Computed properties of Nb3MoC4 (R-3m)

Nb3MoC4 was modelled from Ti3MoC4 (R-3m; itself a constructed crystal) by replacing Ti by Nb.

Structure relaxed by r2SCAN in a DFT program. Relaxed separately: the hybrid HSE06 and PBEsol.

Computing times, on virtual CPUs of a shared AMD EPYC server
Method | k-points | One run
r2SCAN | 14×14×14 | 1.9 min on 1 CPU
PBEsol | 14×14×14 | 65 s on 1 CPU
HSE03 | 11×11×11 | 57 s on 12 CPUs
HSE06 | 11×11×11 | 53 s on 12 CPUs
One run is the wall time to compute the 8-atom cell from scratch, at fixed geometry with those k-points, plus any analysis of its bands, orbitals and charges, which differs between methods.

A machine-learned potential finds that this structure, once disturbed, distorts and gains at least 7 meV per atom. The formation energy's elemental references include diamond-cubic C. HSE06 tends to make a metal's bands too wide and its moments too large, so a GGA is often nearer to measurement. The density of states is a broadened average over interpolated bands, and can be 20% or more from the value at the Fermi level itself.

The crystal is trigonal (R-3m). Its primitive cell in POSCAR format:
Nb3MoC4
1.0
1.5756 2.729 0
-1.5756 2.729 0
0 -1.8193 10.2491
C Nb Mo
4 3 1
Direct
0.1264 0.1264 0.3791
0.8736 0.8736 0.6209
0.3758 0.3758 0.1275
0.6242 0.6242 0.8725
0 0 0
0.249 0.249 0.7471
0.751 0.751 0.2529
0.5 0.5 0.5

Property | r2SCAN | HSE06 | PBEsol
Formation energy (eV/atom) | −0.495 | −0.475 | −0.457
Volume per atom (Å³) | 11.02 | 10.79 | 10.79
Bulk modulus (GPa) | 320 | n/a | 330
Density of states at E_F (states/eV per atom) | 0.39 | 0.31 | 0.39
Shear modulus (GPa) | 207 | n/a | 211

It has no band gap in r2SCAN, and the states at the Fermi level are mainly Nb d, Mo d and C p. It has none in HSE03 or HSE06 either. The machine-learned potential PET-MAD-S 1.6 disagrees on the shear modulus, giving 116 GPa.

At 0 K, PBEsol finds no imaginary vibration at the zone centre, though the machine-learned potential PET-MAD-S 1.6 finds it unstable, with imaginary vibration in a supercell of 32 atoms (down to 183i cm⁻¹).